Relaxed structures from a DFT study of the aqueous cleavage of the Si-O bond of Si(CH=CH2)(OH)2-OSiH3 (a cluster model of a low-k film or a silane's monolayer) by water; 3 further explicit waters

They can include metastable forms and fragments. Learned potentials proposed many of the starting structures.

The reactants' complex (2 C, 16 H, 7 O and 2 Si atoms, singlet), relaxed in B3LYP-D4 in a continuum of water:
27
pbc="F F F"
C 0.818 -3.038 2.427
C 0.137 -2.551 1.377
Si 0.267 -0.815 0.772
O 0.878 -0.713 -0.756
O -1.229 -0.145 0.827
O 1.329 0.009 1.702
Si 1.759 1.41 2.442
O -0.709 -1.498 -2.739
O -2.589 0.474 -2.667
O -1.432 2.068 -0.749
O 1.167 1.947 -1.528
H 0.72 -4.081 2.752
H 1.504 -2.412 3.009
H -0.535 -3.23 0.834
H 0.302 -1.051 -1.501
H -1.375 0.692 0.319
H 2.7 1.086 3.539
H 2.424 2.31 1.466
H 0.561 2.089 2.993
H -1.426 -0.811 -2.748
H -1.16 -2.334 -2.549
H -2.661 0.957 -3.505
H -2.229 1.128 -2.022
H -1.757 2.927 -0.439
H -0.487 2.202 -1.023
H 1.814 2.384 -0.954
H 1.206 0.994 -1.28

The products' complex (2 C, 16 H, 7 O and 2 Si atoms, singlet), relaxed in B3LYP-D4 in a continuum of water:
27
pbc="F F F"
C 0.653 1.345 2.579
C 1.341 0.293 2.105
Si 1.931 0.141 0.361
O 1.526 1.456 -0.522
O 3.563 -0.051 0.241
O -1.268 -1.538 0.204
Si -2.126 -1.226 1.588
O 0.723 -1.197 -3.024
O 1.363 -1.261 -0.3
O -1.699 -0.36 -2.144
O -1.087 1.992 -0.866
H 0.303 1.393 3.617
H 0.406 2.205 1.946
H 1.55 -0.539 2.792
H 0.565 1.689 -0.638
H 4.13 0.685 0.517
H -2.338 0.229 1.775
H -3.451 -1.895 1.536
H -1.333 -1.779 2.708
H 1.089 -1.233 -2.11
H 1.245 -0.518 -3.478
H -1.56 -1.131 -0.658
H 0.422 -1.471 -0.066
H -0.87 -0.651 -2.608
H -2.44 -0.569 -2.734
H -1.239 2.768 -1.426
H -1.401 1.222 -1.396

An intermediate (2 C, 16 H, 7 O and 2 Si atoms, singlet), relaxed in B3LYP-D4 in a continuum of water:
27
pbc="F F F"
C -1.997 -1.444 -2.582
C -0.764 -1.434 -2.051
Si -0.145 -0.359 -0.632
O 0.397 1.25 -0.973
O -0.021 -0.936 0.976
O -1.728 0.308 -0.237
Si -2.924 -0.113 0.777
O 0.481 1.101 2.741
O 1.556 -0.922 -0.863
O 3.504 0.049 0.61
O 1.991 2.056 0.882
H -2.263 -2.097 -3.422
H -2.795 -0.797 -2.203
H -0.034 -2.118 -2.508
H -0.355 1.864 -0.965
H 0.771 -1.475 1.118
H -2.679 0.357 2.169
H -3.146 -1.584 0.832
H -4.19 0.516 0.311
H 1.423 1.803 1.696
H 0.181 0.334 2.189
H 1.843 -0.908 -1.786
H -0.322 1.609 2.938
H 2.817 -0.389 0.011
H 4.294 0.179 0.062
H 2.726 1.323 0.826
H 1.381 1.83 0.085
